Relaxed crystal structures

RbK2Ag3P2 (R-3m), relaxed in HSEsol:
{"group": "R-3m", "cell": {"a": 5.935, "c": 20.755}, "sites": [["Rb", "3a", 0, 0, 0], ["K", "6c", 0, 0, 0.4059], ["Ag", "9d", 0.5, 0, 0.5], ["P", "6c", 0, 0, 0.2499]]}

K2P3 (Fmmm), relaxed in HSEsol:
{"group": "Fmmm", "cell": {"a": 9.244, "b": 14.191, "c": 8.546}, "sites": [["K", "8g", 0.2715, 0, 0], ["K", "8f", 0.25, 0.25, 0.25], ["P", "8h", 0, 0.1514, 0], ["P", "16m", 0, 0.0754, 0.2164]]}

AgP2 (P21/c), relaxed in HSEsol:
{"group": "P2_1/c", "cell": {"a": 6.158, "b": 5.024, "c": 7.757, "beta": 113.37}, "sites": [["Ag", "4e", 0.1419, 0.4513, 0.4013], ["P", "4e", 0.2754, 0.7679, 0.699], ["P", "4e", 0.4108, 0.0943, 0.5837]]}
